Relaxed structures: R-3m RbLuS2(10-11) on Fd-3m Si(100)

4 cells of RbLuS2(10-11) on 8 of Si(100), with [01-1-1] along [011]; the film is strained by +0.4% and −3.2% in the plane and +0.7% along its normal. The learned potential PET-MAD placed the film on the substrate, for up to three pairs of terminations. DFT then relaxed up to 6 Å on each side of the interface, with the rest of the substrate held and the rest of the film rigid, and the same atoms of each slab alone.

The interface (16 H, 24 Lu, 24 Rb, 48 S and 136 Si atoms), relaxed in r2SCAN+rVV10:
248
Lattice="-7.6806 0 0 -3.8403 -15.3612 0 0 0 60.48" pbc="T T F"
H -9.598 -13.702 7.862
H -5.758 -13.702 7.862
H -9.598 -9.861 7.862
H -5.758 -9.861 7.862
H -5.758 -6.021 7.862
H -1.918 -6.021 7.862
H -5.758 -2.181 7.862
H -1.918 -2.181 7.862
H -9.606 -11.671 9.011
H -5.766 -11.671 9.011
H -9.606 -7.83 9.011
H -5.766 -7.83 9.011
H -5.766 -3.99 9.011
H -1.926 -3.99 9.011
H -5.766 -0.15 9.011
H -1.926 -0.15 9.011
Si -9.601 -13.138 9.235
Si -5.761 -13.138 9.235
Si -9.601 -9.298 9.235
Si -5.761 -9.298 9.235
Si -5.761 -5.457 9.235
Si -1.92 -5.457 9.235
Si -5.761 -1.617 9.235
Si -1.92 -1.617 9.235
Si -7.682 -13.466 10.526
Si -3.842 -13.466 10.526
Si -7.682 -9.625 10.526
Si -3.842 -9.625 10.526
Si -7.682 -5.785 10.526
Si -3.842 -5.785 10.526
Si -7.682 -1.945 10.526
Si -3.842 -1.945 10.526
Si -7.68 -11.543 11.883
Si -3.84 -11.543 11.883
Si -7.68 -7.703 11.883
Si -3.84 -7.703 11.883
Si -7.68 -3.863 11.883
Si -3.84 -3.863 11.883
Si -7.68 -0.022 11.883
Si -3.84 -0.022 11.883
Si -9.601 -15.359 13.239
Si -5.761 -15.359 13.239
Si -9.601 -11.519 13.239
Si -5.761 -11.519 13.239
Si -5.761 -7.679 13.239
Si -1.921 -7.679 13.239
Si -5.761 -3.838 13.239
Si -1.921 -3.838 13.239
Si -9.601 -13.441 14.594
Si -5.76 -13.441 14.594
Si -9.601 -9.601 14.594
Si -5.76 -9.601 14.594
Si -5.76 -5.76 14.594
Si -1.92 -5.76 14.594
Si -5.76 -1.92 14.594
Si -1.92 -1.92 14.594
Si -7.681 -13.441 15.951
Si -3.84 -13.441 15.951
Si -7.681 -9.601 15.951
Si -3.84 -9.601 15.951
Si -7.681 -5.76 15.951
Si -3.84 -5.76 15.951
Si -7.681 -1.92 15.951
Si -3.84 -1.92 15.951
Si -7.681 -11.521 17.309
Si -3.84 -11.521 17.309
Si -7.681 -7.681 17.309
Si -3.84 -7.681 17.309
Si -7.681 -3.84 17.309
Si -3.84 -3.84 17.309
Si -3.84 0 17.309
Si 0 0 17.309
Si -9.601 -11.521 18.667
Si -5.76 -11.521 18.667
Si -5.76 -7.681 18.667
Si -1.92 -7.681 18.667
Si -5.76 -3.84 18.667
Si -1.92 -3.84 18.667
Si -5.76 0 18.667
Si -1.92 0 18.667
Si -9.601 -13.441 20.025
Si -5.76 -13.441 20.025
Si -9.601 -9.601 20.025
Si -5.76 -9.601 20.025
Si -5.76 -5.76 20.025
Si -1.92 -5.76 20.025
Si -5.76 -1.92 20.025
Si -1.92 -1.92 20.025
Si -7.681 -13.441 21.382
Si -3.84 -13.441 21.382
Si -7.681 -9.601 21.382
Si -3.84 -9.601 21.382
Si -7.681 -5.76 21.382
Si -3.84 -5.76 21.382
Si -7.681 -1.92 21.382
Si -3.84 -1.92 21.382
Si -7.681 -11.521 22.74
Si -3.84 -11.521 22.74
Si -7.681 -7.681 22.74
Si -3.84 -7.681 22.74
Si -7.681 -3.84 22.74
Si -3.84 -3.84 22.74
Si -3.84 0 22.74
Si 0 0 22.74
Si -9.601 -11.521 24.098
Si -5.76 -11.521 24.098
Si -5.76 -7.681 24.098
Si -1.92 -7.681 24.098
Si -5.76 -3.84 24.098
Si -1.92 -3.84 24.098
Si -5.76 0 24.098
Si -1.92 0 24.098
Si -9.601 -13.441 25.456
Si -5.76 -13.441 25.456
Si -9.601 -9.601 25.456
Si -5.76 -9.601 25.456
Si -5.76 -5.76 25.456
Si -1.92 -5.76 25.456
Si -5.76 -1.92 25.456
Si -1.92 -1.92 25.456
Si -3.833 -13.411 26.727
Si -7.7 -9.67 26.832
Si -3.842 -9.521 26.82
Si -7.671 -5.859 26.808
Si -3.837 -5.691 26.834
Si -7.664 -1.984 26.762
Si -7.69 -13.428 26.872
Si -3.847 -1.92 26.897
Si -0.027 -0.005 27.988
Si -3.871 -11.505 28.054
Si -7.616 -3.92 28.104
Si -7.726 -7.787 28.203
Si -3.816 -7.57 28.217
Si -7.718 -15.335 28.268
Si -7.804 -11.533 28.3
Si -3.711 -3.835 28.317
Si -9.758 -15.113 29.51
Si -5.751 -11.581 29.46
Si -5.778 -7.712 29.537
Si -1.824 -0.093 29.452
Si -9.827 -11.456 29.625
Si -1.921 -7.569 29.639
Si -5.713 -3.909 29.571
Si -1.692 -3.877 29.639
Si -6.699 -1.863 30.102
Si -5.176 -13.53 30.653
Si -4.991 -9.719 30.667
Si -1.199 -1.899 30.837
Si -2.647 -9.494 30.88
Si -6.29 -5.824 30.876
Si -10.459 -13.299 30.985
Si -8.895 -5.699 31.077
Rb -7.706 -8.427 32.282
S -6.208 -14.001 32.566
S -4.883 -6.365 32.588
Rb -5.076 -0.214 32.58
S -5.499 -10.399 32.747
S -3.591 -2.757 32.785
Lu -2.675 -4.957 33.627
Lu -4.253 -12.707 33.715
Lu -3.607 -8.812 33.679
Lu -1.648 -1.287 33.707
S -10.175 -11.008 34.618
S -9.388 -7.279 34.611
S -8.339 -3.487 34.6
S -11.159 -15.035 34.657
Rb -8.314 -13.519 35.211
Rb -6.534 -5.963 35.267
Rb -5.53 -2.299 35.337
Rb -7.409 -9.847 35.397
S -5.507 -12.379 36.059
S -4.66 -8.528 36.122
S -3.678 -4.726 36.15
S -2.746 -0.818 36.087
Lu -4.55 -14.693 37.071
Lu -3.583 -10.822 37.07
Lu -2.662 -6.987 37.073
Lu -1.695 -3.172 37.056
S -10.242 -13.133 37.98
S -9.282 -9.293 37.98
S -8.322 -5.453 37.98
S -7.362 -1.613 37.98
Rb -7.449 -11.865 38.757
Rb -6.489 -8.024 38.757
Rb -5.529 -4.184 38.757
Rb -4.569 -0.344 38.757
S -5.613 -14.439 39.529
S -4.653 -10.599 39.529
S -3.693 -6.759 39.529
S -2.733 -2.918 39.529
Lu -3.612 -12.89 40.457
Lu -2.652 -9.05 40.457
Lu -1.692 -5.21 40.457
Lu -0.731 -1.369 40.457
S -10.247 -15.18 41.387
S -9.287 -11.34 41.387
S -8.327 -7.5 41.387
S -7.367 -3.659 41.387
Rb -7.454 -13.912 42.163
Rb -6.494 -10.071 42.163
Rb -5.534 -6.231 42.163
Rb -4.574 -2.391 42.163
S -4.658 -12.646 42.936
S -3.698 -8.806 42.936
S -2.738 -4.965 42.936
S -1.778 -1.125 42.936
Lu -11.297 -14.937 43.864
Lu -10.337 -11.097 43.864
Lu -9.377 -7.257 43.864
Lu -8.417 -3.416 43.864
S -9.292 -13.387 44.794
S -8.332 -9.547 44.794
S -7.372 -5.706 44.794
S -6.412 -1.866 44.794
Rb -6.499 -12.118 45.57
Rb -5.538 -8.278 45.57
Rb -4.578 -4.438 45.57
Rb -3.618 -0.597 45.57
S -4.663 -14.693 46.342
S -3.703 -10.852 46.342
S -2.743 -7.012 46.342
S -1.783 -3.172 46.342
Lu -10.351 -13.144 47.269
Lu -9.405 -9.303 47.271
Lu -8.431 -5.464 47.269
Lu -7.485 -1.623 47.271
S -8.276 -11.617 48.116
S -7.31 -7.801 48.106
S -6.356 -3.937 48.116
S -5.39 -0.12 48.106
Rb -6.411 -14.143 49.097
Rb -4.491 -6.463 49.097
Rb -5.488 -10.382 49.154
Rb -3.568 -2.701 49.154
S -3.603 -12.881 49.786
S -2.696 -9.047 49.815
S -1.682 -5.2 49.786
S -0.776 -1.366 49.815
Lu -10.134 -15.214 50.498
Lu -9.139 -11.412 50.538
Lu -8.213 -7.534 50.498
Lu -7.219 -3.731 50.538
S -8.375 -13.655 51.619
S -6.455 -5.974 51.619
S -7.494 -9.738 51.682
S -5.574 -2.058 51.682
Rb -4.724 -8.444 52.631
Rb -2.804 -0.764 52.631

The strained slab of R-3m RbLuS2(10-11) alone (24 Lu, 24 Rb and 48 S atoms), relaxed in r2SCAN+rVV10:
96
Lattice="-7.6806 0 0 -3.8403 -15.3612 0 0 0 34.56" pbc="T T F"
Rb -7.251 -7.873 6.774
Rb -5.332 -0.193 6.775
S -6.428 -14.25 7.778
S -5.523 -10.348 7.827
S -4.509 -6.569 7.778
S -3.602 -2.667 7.827
Lu -4.778 -12.583 8.925
Lu -2.858 -4.902 8.925
Lu -3.787 -8.776 8.957
Lu -1.867 -1.096 8.957
S -11.235 -14.943 9.628
S -9.315 -7.262 9.628
S -10.333 -11.106 9.679
S -8.413 -3.426 9.679
Rb -8.443 -13.601 10.292
Rb -7.514 -9.846 10.347
Rb -6.523 -5.921 10.292
Rb -5.594 -2.166 10.347
S -5.643 -12.377 11.333
S -4.686 -8.511 11.341
S -3.723 -4.697 11.334
S -2.766 -0.831 11.341
Lu -4.531 -14.686 12.186
Lu -3.584 -10.845 12.188
Lu -2.611 -7.006 12.186
Lu -1.664 -3.164 12.188
S -10.233 -13.136 13.101
S -9.273 -9.296 13.101
S -8.313 -5.456 13.101
S -7.353 -1.616 13.101
Rb -7.44 -11.868 13.878
Rb -6.48 -8.027 13.878
Rb -5.519 -4.187 13.878
Rb -4.56 -0.347 13.878
S -5.604 -14.442 14.65
S -4.644 -10.602 14.65
S -3.684 -6.762 14.65
S -2.724 -2.921 14.65
Lu -3.602 -12.893 15.578
Lu -2.642 -9.053 15.578
Lu -1.682 -5.213 15.578
Lu -0.722 -1.373 15.578
S -10.238 -15.183 16.508
S -9.278 -11.343 16.508
S -8.318 -7.503 16.508
S -7.358 -3.663 16.508
Rb -7.444 -13.915 17.285
Rb -6.484 -10.074 17.285
Rb -5.524 -6.234 17.285
Rb -4.564 -2.394 17.285
S -4.649 -12.649 18.057
S -3.689 -8.809 18.057
S -2.729 -4.968 18.057
S -1.769 -1.128 18.057
Lu -11.288 -14.94 18.985
Lu -10.328 -11.1 18.985
Lu -9.368 -7.26 18.985
Lu -8.408 -3.419 18.985
S -9.283 -13.39 19.915
S -8.323 -9.55 19.915
S -7.363 -5.709 19.915
S -6.403 -1.869 19.915
Rb -6.489 -12.121 20.691
Rb -5.529 -8.281 20.691
Rb -4.569 -4.441 20.691
Rb -3.609 -0.6 20.691
S -4.654 -14.696 21.463
S -3.694 -10.855 21.463
S -2.734 -7.015 21.463
S -1.774 -3.175 21.463
Lu -10.342 -13.147 22.39
Lu -9.396 -9.306 22.392
Lu -8.422 -5.467 22.39
Lu -7.476 -1.626 22.392
S -8.267 -11.62 23.237
S -7.301 -7.804 23.227
S -6.346 -3.94 23.237
S -5.381 -0.123 23.227
Rb -6.402 -14.146 24.218
Rb -4.482 -6.465 24.218
Rb -5.479 -10.385 24.276
Rb -3.559 -2.704 24.276
S -3.593 -12.884 24.907
S -2.687 -9.05 24.936
S -1.673 -5.203 24.907
S -0.767 -1.369 24.936
Lu -10.124 -15.217 25.619
Lu -8.204 -7.537 25.619
Lu -9.13 -11.415 25.659
Lu -7.21 -3.734 25.659
S -8.366 -13.658 26.74
S -6.446 -5.978 26.74
S -7.485 -9.741 26.803
S -5.564 -2.061 26.803
Rb -4.715 -8.447 27.752
Rb -2.795 -0.767 27.752
